Relaxed structures from a DFT study of these cases:
- the reaction Ru(tmm)(CO)3 → C7H5O3Ru* + H* (by C-H scission; Ru(tmm)(CO)3 = tricarbonyl(trimethylenemethane)ruthenium) at a full inhibitor layer of acetic acid (bound by AcOH → C2H3O2* + ½ H2; 7.6 per nm²), less one molecule per cell, on bare Ru(0001)
- tricarbonyl(trimethylenemethane)ruthenium adsorbed on a full inhibitor layer of acetic acid (bound by AcOH → C2H3O2* + ½ H2; 7.6 per nm²), less one molecule per cell, on bare Ru(0001)
- the reaction [C2H3O2]* + Ru(tmm)(CO)3 → [C2H3O2]Ru(tmm)(CO)2* + CO (Ru(tmm)(CO)3 = tricarbonyl(trimethylenemethane)ruthenium) at a full inhibitor layer of acetic acid (bound by AcOH → C2H3O2* + ½ H2; 7.6 per nm²), less one molecule per cell, on bare Ru(0001)
- the reaction Ru(tmm)(CO)3 → Ru(tmm)(CO)2* + CO* (Ru(tmm)(CO)3 = tricarbonyl(trimethylenemethane)ruthenium) at a full inhibitor layer of acetic acid (bound by AcOH → C2H3O2* + ½ H2; 7.6 per nm²), less one molecule per cell, on bare Ru(0001)
- the reaction Ru(tmm)(CO)3 → Ru(tmm)(CO)2* + CO* (Ru(tmm)(CO)3 = tricarbonyl(trimethylenemethane)ruthenium) at a full inhibitor layer of acetic acid (bound by AcOH → C2H3O2* + ½ H2; 7.6 per nm²) on bare Ru(0001)
- the reaction [C2H3O2]* + Ru(tmm)(CO)3 → [C2H3O2]Ru(tmm)(CO)2* + CO (Ru(tmm)(CO)3 = tricarbonyl(trimethylenemethane)ruthenium) at a full inhibitor layer of acetic acid (bound by AcOH → C2H3O2* + ½ H2; 7.6 per nm²) on bare Ru(0001)
- tricarbonyl(trimethylenemethane)ruthenium adsorbed on a full inhibitor layer of acetic acid (bound by AcOH → C2H3O2* + ½ H2; 7.6 per nm²) on bare Ru(0001)
- the reaction Ru(tmm)(CO)3 → C7H5O3Ru* + H* (by C-H scission; Ru(tmm)(CO)3 = tricarbonyl(trimethylenemethane)ruthenium) at a full inhibitor layer of acetic acid (bound by AcOH → C2H3O2* + ½ H2; 7.6 per nm²) on bare Ru(0001)

They can include metastable forms and reference structures, such as a clean host or a free molecule. Learned potentials proposed many of the starting structures, and made any amorphous part.

A slab (C31H42O27Ru101), relaxed in r2SCAN+rVV10 with the first 50 atoms held:
201
Lattice="13.485 0 0 -6.7425 11.6784 0 0 0 30" pbc="T T F"
Ru 0 1.557 6
Ru 2.697 1.557 6
Ru 5.394 1.557 6
Ru 8.091 1.557 6
Ru 10.788 1.557 6
Ru -1.349 3.893 6
Ru 1.348 3.893 6
Ru 4.045 3.893 6
Ru 6.742 3.893 6
Ru 9.439 3.893 6
Ru -2.697 6.229 6
Ru 0 6.229 6
Ru 2.697 6.229 6
Ru 5.394 6.229 6
Ru 8.091 6.229 6
Ru -4.046 8.564 6
Ru -1.349 8.564 6
Ru 1.348 8.564 6
Ru 4.045 8.564 6
Ru 6.742 8.564 6
Ru -5.394 10.9 6
Ru -2.697 10.9 6
Ru 0 10.9 6
Ru 2.697 10.9 6
Ru 5.394 10.9 6
Ru 1.348 0.779 8.126
Ru 4.045 0.779 8.126
Ru 6.742 0.779 8.126
Ru 9.439 0.779 8.126
Ru 12.136 0.779 8.126
Ru 0 3.114 8.126
Ru 2.697 3.114 8.126
Ru 5.394 3.114 8.126
Ru 8.091 3.114 8.126
Ru 10.788 3.114 8.126
Ru -1.349 5.45 8.126
Ru 1.348 5.45 8.126
Ru 4.045 5.45 8.126
Ru 6.742 5.45 8.126
Ru 9.439 5.45 8.126
Ru -2.697 7.786 8.126
Ru 0 7.786 8.126
Ru 2.697 7.786 8.126
Ru 5.394 7.786 8.126
Ru 8.091 7.786 8.126
Ru -4.046 10.121 8.126
Ru -1.349 10.121 8.126
Ru 1.348 10.121 8.126
Ru 4.045 10.121 8.126
Ru 6.742 10.121 8.126
Ru 0.004 1.562 10.248
Ru 4.05 3.888 10.248
Ru 2.688 6.224 10.242
Ru 5.389 6.223 10.248
Ru 1.35 8.566 10.25
Ru 4.045 8.569 10.242
Ru 2.701 1.552 10.255
Ru 5.4 1.555 10.258
Ru 8.09 1.557 10.255
Ru 10.793 1.562 10.259
Ru -1.348 3.893 10.257
Ru 1.351 3.896 10.253
Ru 6.747 3.894 10.261
Ru 9.442 3.888 10.266
Ru -2.704 6.23 10.252
Ru -0.004 6.23 10.252
Ru 8.091 6.221 10.254
Ru -4.044 8.559 10.254
Ru -1.35 8.567 10.257
Ru 6.748 8.566 10.25
Ru -5.402 10.895 10.26
Ru -2.696 10.898 10.26
Ru -0.005 10.898 10.259
Ru 2.696 10.904 10.255
Ru 5.4 10.908 10.251
Ru 5.393 7.782 12.234
Ru 1.353 0.75 12.286
Ru 4.074 0.792 12.297
Ru 6.776 0.751 12.298
Ru 9.484 0.796 12.3
Ru 12.142 0.779 12.291
Ru 0.038 3.113 12.294
Ru 2.68 3.119 12.289
Ru 5.395 3.09 12.296
Ru 8.098 3.123 12.302
Ru 10.823 3.14 12.31
Ru -1.37 5.446 12.284
Ru 4.038 5.444 12.272
Ru 9.4 5.441 12.308
Ru 1.335 5.481 12.293
Ru 6.684 5.472 12.307
Ru -2.693 7.796 12.298
Ru 0.023 7.774 12.286
Ru 2.733 7.801 12.277
Ru 8.083 7.785 12.282
Ru -4.064 10.144 12.3
Ru -1.367 10.095 12.307
Ru 1.337 10.134 12.293
Ru 4.045 10.104 12.278
Ru 6.726 10.075 12.306
O 1.398 0.578 14.343
O 12.012 0.755 14.341
O -1.451 5.336 14.338
O 4.108 5.453 14.321
O 0.183 7.643 14.34
O 7.956 7.849 14.332
O 4.022 9.918 14.348
O 6.957 0.571 14.355
O 9.766 0.847 14.363
O 4.227 0.939 14.365
O 5.34 2.886 14.362
O 0.265 3.101 14.357
O 2.506 3.141 14.354
O 8.131 3.305 14.353
O 11.014 3.342 14.399
O 9.142 5.314 14.37
O 6.341 5.604 14.418
O 1.299 5.7 14.361
O 3.008 7.924 14.354
O -2.627 7.955 14.35
O 6.656 9.679 14.393
O -1.479 9.889 14.371
O 1.284 10.279 14.365
O -4.166 10.355 14.387
C 10.898 0.819 14.923
C 4.847 1.878 14.934
C 1.387 3.108 14.931
C -1.932 4.343 14.944
C 8.559 4.342 14.929
C 5.199 5.48 14.945
C 0.8 6.71 14.922
C 7.28 8.72 14.934
C -2.07 8.924 14.932
C 3.562 8.902 14.927
C -4.745 11.328 14.944
C 0.789 11.289 14.935
C 10.912 0.848 16.423
C 5.017 1.784 16.425
C 1.385 3.114 16.432
C -1.857 4.405 16.443
C 8.381 4.386 16.419
C 5.092 5.344 16.44
C 0.936 6.832 16.413
C 7.18 8.554 16.425
C 3.72 8.827 16.421
C -2.091 8.917 16.434
C 0.871 11.346 16.432
C -4.749 11.401 16.443
H 6.469 7.751 16.623
H 2.68 0.511 16.748
H 4.933 0.749 16.745
H 5.993 2.18 16.7
H 7.373 4.06 16.66
H 5.216 4.29 16.68
H -0.815 4.509 16.73
H 3.916 7.801 16.726
H 1.002 7.884 16.681
H 4.526 9.478 16.744
H 7.644 0.703 16.764
H 11.894 1.145 16.787
H 10.138 1.523 16.784
H 0.518 2.577 16.812
H 2.299 2.673 16.817
H 1.341 4.151 16.768
H -2.394 5.293 16.782
H 8.56 5.39 16.8
H 4.099 5.647 16.767
H 1.822 6.302 16.757
H 8.145 8.242 16.821
H -2.882 8.262 16.796
H -1.13 8.544 16.793
H -2.227 9.93 16.81
H 1.758 10.822 16.776
H 3.944 11.525 16.791
H -5.748 11.669 16.788
H 4.25 2.377 16.926
H 11.217 3.514 16.907
H 9.07 3.684 16.887
H 0.052 6.415 16.897
H 2.789 9.136 16.898
H 6.832 9.46 16.91
H -4.431 10.463 16.888
H -0.009 10.856 16.854
H 5.868 5.899 16.962
O 5.481 10.589 19.042
O 8.66 1.945 19.064
O 1.015 9.062 19.098
C 4.466 10.773 19.537
C 9.014 0.975 19.556
C 1.714 9.832 19.577
Ru 2.836 11.082 20.49
C 10.526 0.451 22.23
C 3.315 9.762 22.236
H 11.589 0.268 22.323
H 10.207 1.479 22.349
H 4.367 9.525 22.331
C 1.5 11.352 22.268
H 7.873 0.684 22.387
H 2.628 8.935 22.359
H 0.772 10.56 22.393
C 2.872 11.081 22.569

A slab (C31H42O27Ru101), relaxed in r2SCAN+rVV10 with the first 50 atoms held:
201
Lattice="13.485 0 0 -6.7425 11.6784 0 0 0 30" pbc="T T F"
Ru 0 1.557 6
Ru 2.697 1.557 6
Ru 5.394 1.557 6
Ru 8.091 1.557 6
Ru 10.788 1.557 6
Ru -1.349 3.893 6
Ru 1.348 3.893 6
Ru 4.045 3.893 6
Ru 6.742 3.893 6
Ru 9.439 3.893 6
Ru -2.697 6.229 6
Ru 0 6.229 6
Ru 2.697 6.229 6
Ru 5.394 6.229 6
Ru 8.091 6.229 6
Ru -4.046 8.564 6
Ru -1.349 8.564 6
Ru 1.348 8.564 6
Ru 4.045 8.564 6
Ru 6.742 8.564 6
Ru -5.394 10.9 6
Ru -2.697 10.9 6
Ru 0 10.9 6
Ru 2.697 10.9 6
Ru 5.394 10.9 6
Ru 1.348 0.779 8.126
Ru 4.045 0.779 8.126
Ru 6.742 0.779 8.126
Ru 9.439 0.779 8.126
Ru 12.136 0.779 8.126
Ru 0 3.114 8.126
Ru 2.697 3.114 8.126
Ru 5.394 3.114 8.126
Ru 8.091 3.114 8.126
Ru 10.788 3.114 8.126
Ru -1.349 5.45 8.126
Ru 1.348 5.45 8.126
Ru 4.045 5.45 8.126
Ru 6.742 5.45 8.126
Ru 9.439 5.45 8.126
Ru -2.697 7.786 8.126
Ru 0 7.786 8.126
Ru 2.697 7.786 8.126
Ru 5.394 7.786 8.126
Ru 8.091 7.786 8.126
Ru -4.046 10.121 8.126
Ru -1.349 10.121 8.126
Ru 1.348 10.121 8.126
Ru 4.045 10.121 8.126
Ru 6.742 10.121 8.126
Ru 0.003 1.562 10.242
Ru 1.35 3.896 10.25
Ru 4.049 3.889 10.242
Ru 2.686 6.224 10.238
Ru 5.389 6.225 10.246
Ru 1.35 8.568 10.249
Ru 4.048 8.566 10.242
Ru 2.704 1.552 10.253
Ru 5.401 1.553 10.255
Ru 8.093 1.553 10.253
Ru 10.79 1.56 10.26
Ru -1.349 3.894 10.255
Ru 6.749 3.897 10.252
Ru 9.443 3.892 10.266
Ru -2.706 6.229 10.254
Ru -0.006 6.231 10.252
Ru 8.091 6.225 10.263
Ru -4.045 8.56 10.257
Ru -1.352 8.566 10.256
Ru 6.747 8.57 10.264
Ru -5.407 10.889 10.263
Ru -2.699 10.897 10.259
Ru -0.004 10.899 10.258
Ru 2.698 10.905 10.259
Ru 5.408 10.9 10.258
Ru 5.394 7.782 12.244
Ru 1.355 0.755 12.275
Ru 4.081 0.796 12.302
Ru 6.778 0.753 12.296
Ru 9.489 0.793 12.318
Ru 12.142 0.782 12.28
Ru 0.038 3.113 12.29
Ru 2.678 3.121 12.285
Ru 5.395 3.092 12.28
Ru 8.097 3.119 12.288
Ru 10.824 3.137 12.308
Ru -1.374 5.445 12.287
Ru 4.035 5.444 12.264
Ru 9.395 5.44 12.319
Ru 1.333 5.482 12.292
Ru 6.681 5.462 12.299
Ru -2.692 7.798 12.301
Ru 0.024 7.775 12.285
Ru 2.731 7.8 12.275
Ru 8.089 7.778 12.293
Ru -4.068 10.146 12.295
Ru -1.368 10.098 12.302
Ru 1.336 10.138 12.294
Ru 4.044 10.095 12.279
Ru 6.73 10.063 12.353
H 7.526 7.392 14.234
O 1.418 0.606 14.313
O 6.946 0.581 14.345
O 12.036 0.755 14.302
O 5.337 2.928 14.326
O 0.26 3.1 14.342
O 2.499 3.154 14.342
O 8.132 3.262 14.323
O -1.469 5.33 14.339
O 4.1 5.477 14.307
O 0.166 7.635 14.334
O 2.956 7.927 14.345
O 3.978 9.912 14.329
O -4.147 10.385 14.348
O 9.794 0.82 14.393
O 4.239 0.975 14.38
O 11.008 3.332 14.385
O 9.113 5.283 14.394
O 6.335 5.549 14.383
O 1.281 5.693 14.354
O -2.602 7.97 14.356
O -1.468 9.905 14.358
O 1.252 10.281 14.363
O 6.6 9.82 14.465
C 10.94 0.757 14.927
C 4.829 1.944 14.931
C 1.38 3.095 14.922
C -1.956 4.337 14.944
C 8.562 4.276 14.934
C 5.191 5.534 14.927
C 0.757 6.688 14.922
C -2.039 8.941 14.939
C 3.462 8.93 14.925
C 0.716 11.269 14.935
C -4.727 11.355 14.916
H -4.585 8.246 15.028
C 7.871 7.915 15.151
C 6.98 9.08 15.43
H 7.837 7.152 15.926
C 11.072 0.675 16.416
C 4.96 1.971 16.425
C 1.374 3.044 16.419
C 8.397 4.241 16.422
C -1.911 4.391 16.441
C 5.112 5.643 16.417
C 0.811 6.762 16.418
C -2.046 8.946 16.437
C 3.523 8.938 16.417
C 0.652 11.281 16.432
C -4.73 11.395 16.403
H 7.33 4.24 16.637
O 6.628 9.349 16.613
H 2.747 0.443 16.746
H 5.996 2.199 16.674
H 4.09 5.866 16.713
H 0.917 7.799 16.727
H 4.571 8.998 16.715
H -0.394 11.303 16.731
H 4.876 11.438 16.657
H 1.029 0.014 16.764
H 7.871 0.509 16.806
H 11.687 1.509 16.757
H 0.504 2.499 16.776
H 2.279 2.575 16.791
H 4.332 2.769 16.823
H 8.805 3.302 16.799
H 1.341 4.066 16.8
H -0.872 4.322 16.757
H -2.309 5.349 16.779
H 1.64 6.171 16.802
H -0.126 6.382 16.827
H 5.79 6.415 16.784
H 3.058 8.053 16.835
H -2.692 8.163 16.826
H -1.028 8.784 16.79
H 3.035 9.835 16.791
H -2.37 9.921 16.8
H -4.479 10.419 16.803
H 10.106 0.693 16.917
H 4.672 1.025 16.875
H 11.014 3.577 16.889
H 5.408 4.699 16.873
H 8.868 5.085 16.912
H 1.125 10.4 16.856
O 9.375 6.735 18.504
H 4.582 7.516 18.47
C 8.519 7.515 18.47
Ru 7.177 8.79 18.71
H 4.565 9.966 18.927
C -5.09 10.153 19.101
C 5.411 7.423 19.158
C -0.028 1.434 19.406
H 5.692 6.414 19.438
O -4.35 10.934 19.524
C 5.372 9.804 19.633
C 5.651 8.48 20.079
H 5.605 10.628 20.294
O 0.076 1.476 20.527
C 6.886 8.354 20.807
H 7.209 7.365 21.108
H 7.177 9.157 21.475

A slab (C30H42O26Ru101), relaxed in r2SCAN+rVV10 with the first 50 atoms held:
199
Lattice="13.485 0 0 -6.7425 11.6784 0 0 0 30" pbc="T T F"
Ru 0 1.557 6
Ru 2.697 1.557 6
Ru 5.394 1.557 6
Ru 8.091 1.557 6
Ru 10.788 1.557 6
Ru -1.349 3.893 6
Ru 1.348 3.893 6
Ru 4.045 3.893 6
Ru 6.742 3.893 6
Ru 9.439 3.893 6
Ru -2.697 6.229 6
Ru 0 6.229 6
Ru 2.697 6.229 6
Ru 5.394 6.229 6
Ru 8.091 6.229 6
Ru -4.046 8.564 6
Ru -1.349 8.564 6
Ru 1.348 8.564 6
Ru 4.045 8.564 6
Ru 6.742 8.564 6
Ru -5.394 10.9 6
Ru -2.697 10.9 6
Ru 0 10.9 6
Ru 2.697 10.9 6
Ru 5.394 10.9 6
Ru 1.348 0.779 8.126
Ru 4.045 0.779 8.126
Ru 6.742 0.779 8.126
Ru 9.439 0.779 8.126
Ru 12.136 0.779 8.126
Ru 0 3.114 8.126
Ru 2.697 3.114 8.126
Ru 5.394 3.114 8.126
Ru 8.091 3.114 8.126
Ru 10.788 3.114 8.126
Ru -1.349 5.45 8.126
Ru 1.348 5.45 8.126
Ru 4.045 5.45 8.126
Ru 6.742 5.45 8.126
Ru 9.439 5.45 8.126
Ru -2.697 7.786 8.126
Ru 0 7.786 8.126
Ru 2.697 7.786 8.126
Ru 5.394 7.786 8.126
Ru 8.091 7.786 8.126
Ru -4.046 10.121 8.126
Ru -1.349 10.121 8.126
Ru 1.348 10.121 8.126
Ru 4.045 10.121 8.126
Ru 6.742 10.121 8.126
Ru 0.003 1.562 10.242
Ru 4.048 3.889 10.242
Ru 2.686 6.224 10.239
Ru 5.389 6.225 10.247
Ru 1.35 8.568 10.249
Ru 4.048 8.566 10.242
Ru 2.704 1.552 10.253
Ru 5.401 1.553 10.255
Ru 8.093 1.554 10.253
Ru 10.79 1.56 10.26
Ru -1.349 3.894 10.256
Ru 1.35 3.896 10.251
Ru 6.749 3.897 10.252
Ru 9.444 3.892 10.266
Ru -2.706 6.229 10.253
Ru -0.006 6.23 10.252
Ru 8.09 6.225 10.264
Ru -4.045 8.559 10.258
Ru -1.352 8.566 10.256
Ru 6.747 8.569 10.264
Ru -5.406 10.889 10.262
Ru -2.699 10.897 10.258
Ru -0.004 10.899 10.257
Ru 2.698 10.905 10.258
Ru 5.407 10.901 10.257
Ru 5.394 7.782 12.243
Ru 1.354 0.755 12.275
Ru 4.081 0.796 12.303
Ru 6.778 0.754 12.295
Ru 9.488 0.794 12.317
Ru 12.142 0.783 12.281
Ru 0.038 3.114 12.291
Ru 2.678 3.121 12.286
Ru 5.395 3.091 12.28
Ru 8.098 3.118 12.288
Ru 10.824 3.137 12.309
Ru -1.374 5.445 12.287
Ru 4.034 5.444 12.266
Ru 9.395 5.44 12.319
Ru 1.333 5.482 12.293
Ru 6.68 5.461 12.3
Ru -2.691 7.798 12.301
Ru 0.023 7.775 12.285
Ru 2.73 7.8 12.275
Ru 8.088 7.778 12.295
Ru -4.067 10.146 12.293
Ru -1.368 10.098 12.302
Ru 1.336 10.138 12.294
Ru 4.044 10.096 12.278
Ru 6.729 10.065 12.35
H 7.487 7.381 14.224
O 1.419 0.606 14.312
O 6.946 0.581 14.345
O 12.034 0.756 14.304
O 5.338 2.929 14.325
O 0.26 3.099 14.344
O 2.499 3.154 14.345
O 8.133 3.261 14.322
O -1.468 5.33 14.339
O 4.1 5.478 14.309
O 0.167 7.636 14.333
O 2.956 7.927 14.343
O 3.978 9.912 14.328
O -4.143 10.387 14.345
O 9.791 0.819 14.392
O 4.24 0.976 14.382
O 11.008 3.332 14.387
O 9.113 5.282 14.394
O 6.334 5.544 14.384
O 1.281 5.693 14.355
O -2.601 7.968 14.355
O -1.468 9.904 14.359
O 1.252 10.281 14.363
O 6.601 9.829 14.457
C 10.936 0.753 14.927
C 4.83 1.946 14.931
C 1.379 3.095 14.925
C -1.956 4.338 14.944
C 8.562 4.275 14.933
C 5.191 5.536 14.93
C 0.758 6.689 14.922
C -2.04 8.941 14.939
C 3.464 8.929 14.923
C 0.714 11.268 14.935
C -4.723 11.357 14.914
H -4.593 8.251 14.958
C 7.869 7.917 15.121
C 6.984 9.082 15.416
H 7.869 7.164 15.906
C 11.062 0.662 16.416
C 4.963 1.978 16.425
C 1.375 3.047 16.423
C 8.394 4.241 16.421
C -1.913 4.396 16.442
C 5.114 5.655 16.42
C 0.813 6.767 16.418
C -2.055 8.945 16.437
C 3.527 8.934 16.415
C 0.643 11.277 16.431
C -4.72 11.397 16.4
H 7.328 4.222 16.634
O 6.638 9.344 16.601
H 2.754 0.448 16.739
H 6.001 2.198 16.671
H 4.088 5.863 16.716
H 0.923 7.805 16.723
H 4.575 9.006 16.711
H -0.405 11.291 16.724
H 4.884 11.435 16.652
H 1.039 0.01 16.764
H 7.853 0.508 16.811
H 11.652 1.509 16.767
H 0.503 2.503 16.779
H 2.281 2.581 16.795
H 4.344 2.784 16.82
H 8.817 3.31 16.802
H 1.339 4.07 16.801
H -0.874 4.342 16.759
H -2.323 5.349 16.777
H 1.64 6.174 16.804
H -0.125 6.392 16.829
H 5.778 6.443 16.778
H 3.073 8.042 16.831
H -2.719 8.175 16.822
H -1.043 8.76 16.797
H 3.028 9.824 16.794
H -2.361 9.925 16.801
H -4.463 10.423 16.8
H 10.093 0.655 16.91
H 4.667 1.037 16.88
H 11.021 3.577 16.892
H 5.428 4.721 16.885
H 8.85 5.093 16.911
H 1.119 10.398 16.856
O 9.374 6.727 18.519
C 8.519 7.508 18.478
H 4.568 7.565 18.475
Ru 7.184 8.794 18.701
H 4.601 10.02 18.888
C -5.084 10.161 19.089
C 5.393 7.467 19.167
H 5.651 6.458 19.466
O -4.356 10.949 19.517
C 5.401 9.857 19.601
C 5.651 8.535 20.072
H 5.658 10.696 20.235
C 6.883 8.393 20.803
H 7.183 7.4 21.117
H 7.192 9.198 21.46

A slab (C29H39O25Ru101), relaxed in r2SCAN+rVV10 with the first 50 atoms held:
194
Lattice="13.485 0 0 -6.7425 11.6784 0 0 0 32.5" pbc="T T F"
Ru 0 1.557 6
Ru 2.697 1.557 6
Ru 5.394 1.557 6
Ru 8.091 1.557 6
Ru 10.788 1.557 6
Ru -1.349 3.893 6
Ru 1.348 3.893 6
Ru 4.045 3.893 6
Ru 6.742 3.893 6
Ru 9.439 3.893 6
Ru -2.697 6.229 6
Ru 0 6.229 6
Ru 2.697 6.229 6
Ru 5.394 6.229 6
Ru 8.091 6.229 6
Ru -4.046 8.564 6
Ru -1.349 8.564 6
Ru 1.348 8.564 6
Ru 4.045 8.564 6
Ru 6.742 8.564 6
Ru -5.394 10.9 6
Ru -2.697 10.9 6
Ru 0 10.9 6
Ru 2.697 10.9 6
Ru 5.394 10.9 6
Ru 1.348 0.779 8.126
Ru 4.045 0.779 8.126
Ru 6.742 0.779 8.126
Ru 9.439 0.779 8.126
Ru 12.136 0.779 8.126
Ru 0 3.114 8.126
Ru 2.697 3.114 8.126
Ru 5.394 3.114 8.126
Ru 8.091 3.114 8.126
Ru 10.788 3.114 8.126
Ru -1.349 5.45 8.126
Ru 1.348 5.45 8.126
Ru 4.045 5.45 8.126
Ru 6.742 5.45 8.126
Ru 9.439 5.45 8.126
Ru -2.697 7.786 8.126
Ru 0 7.786 8.126
Ru 2.697 7.786 8.126
Ru 5.394 7.786 8.126
Ru 8.091 7.786 8.126
Ru -4.046 10.121 8.126
Ru -1.349 10.121 8.126
Ru 1.348 10.121 8.126
Ru 4.045 10.121 8.126
Ru 6.742 10.121 8.126
Ru 2.688 6.225 10.249
Ru -4.05 8.557 10.246
Ru 4.05 8.568 10.245
Ru 6.742 8.559 10.243
Ru -2.695 10.9 10.246
Ru 0.009 1.559 10.257
Ru 2.702 1.556 10.254
Ru 5.398 1.552 10.26
Ru 8.089 1.555 10.257
Ru 10.79 1.563 10.262
Ru -1.348 3.89 10.26
Ru 1.349 3.899 10.258
Ru 4.052 3.891 10.252
Ru 6.746 3.895 10.259
Ru 9.44 3.891 10.269
Ru -2.705 6.228 10.254
Ru -0.003 6.232 10.255
Ru 5.388 6.225 10.251
Ru 8.09 6.226 10.256
Ru -1.35 8.564 10.257
Ru 1.35 8.567 10.253
Ru -5.398 10.898 10.252
Ru -0.003 10.897 10.263
Ru 2.7 10.903 10.259
Ru 5.401 10.903 10.252
Ru 5.417 7.791 12.246
Ru -4.056 10.106 12.246
Ru 1.361 0.731 12.296
Ru 6.769 0.748 12.305
Ru 4.057 0.78 12.301
Ru 9.479 0.793 12.306
Ru 12.131 0.785 12.29
Ru 0.036 3.11 12.302
Ru 2.677 3.122 12.288
Ru 5.392 3.083 12.3
Ru 8.093 3.122 12.297
Ru 10.818 3.143 12.315
Ru -1.372 5.445 12.282
Ru 1.334 5.486 12.305
Ru 4.044 5.451 12.282
Ru 6.69 5.485 12.311
Ru 9.392 5.453 12.316
Ru -2.717 7.795 12.299
Ru 0.018 7.779 12.29
Ru 2.737 7.806 12.286
Ru 8.083 7.792 12.269
Ru -1.384 10.098 12.305
Ru 1.342 10.134 12.299
Ru 4.064 10.099 12.288
Ru 6.767 10.104 12.297
O 11.986 0.775 14.35
O 2.498 3.134 14.345
O 8.125 3.297 14.338
O -1.459 5.348 14.332
O 4.14 5.471 14.336
O 0.14 7.654 14.343
O 1.358 0.431 14.371
O 6.922 0.553 14.362
O 9.743 0.837 14.377
O 4.17 0.926 14.365
O 5.302 2.87 14.362
O 0.26 3.069 14.378
O 11.008 3.354 14.414
O 9.116 5.32 14.396
O 1.28 5.721 14.381
O 6.373 5.653 14.412
O 3 7.943 14.368
O -2.737 7.979 14.375
O -1.605 9.922 14.38
O 4.126 9.878 14.358
O 6.978 10.163 14.376
O 1.265 10.269 14.373
C 10.871 0.826 14.939
C 4.749 1.889 14.936
C 1.389 3.071 14.938
C 8.552 4.322 14.932
C -1.931 4.357 14.948
C 0.753 6.723 14.934
C 3.622 8.878 14.937
C -5.967 11.15 14.949
C 0.727 11.257 14.944
C 5.232 5.548 14.951
C -2.165 8.945 14.952
O 8.023 7.857 16.05
C 10.905 0.858 16.439
C 4.8 1.881 16.437
C 1.443 2.992 16.436
C 8.393 4.304 16.424
C -1.834 4.442 16.445
C 0.841 6.852 16.428
C 3.845 8.785 16.421
C 0.716 11.283 16.444
C 5.158 5.534 16.453
C -2.171 8.962 16.454
C -5.967 11.163 16.45
H 4.907 8.944 16.619
H 2.08 2.156 16.719
H 7.431 3.86 16.667
H -0.796 4.628 16.712
H 1.168 7.863 16.669
H 0.498 0.473 16.809
H 7.875 0.552 16.788
H 4.366 0.966 16.836
H 10.024 1.364 16.829
H 11.813 1.352 16.777
H 5.84 1.97 16.753
H 4.252 2.743 16.817
H 1.896 3.907 16.823
H 5.547 4.582 16.812
H -2.422 5.301 16.776
H 8.473 5.308 16.832
H 4.123 5.633 16.772
H 1.531 6.123 16.847
H 3.532 7.821 16.807
H -1.141 8.999 16.81
H -2.67 9.869 16.802
H 6.83 10.417 16.839
H -4.956 10.951 16.807
H -0.318 11.226 16.787
H 4.175 11.512 16.815
H 0.451 2.861 16.86
H 11.303 3.537 16.933
H 9.167 3.669 16.857
H 5.769 6.329 16.879
H -0.151 6.713 16.86
H -2.672 8.083 16.853
H 3.293 9.575 16.931
H 1.282 10.45 16.855
C 8.009 7.902 17.189
H 9.685 5.716 18.728
H 7.257 5.251 18.762
Ru 7.992 7.994 19.119
C 6.356 8.961 19.278
C -4.339 9.506 19.255
O 5.369 9.528 19.41
O -3.636 10.402 19.376
C 9.534 6.415 19.541
C 7.163 5.956 19.577
H -3.055 6.795 20.016
H 6.204 5.98 20.079
C 8.333 6.323 20.312
C 8.144 7.372 21.265
H 7.206 7.424 21.803
H -4.476 7.775 21.776
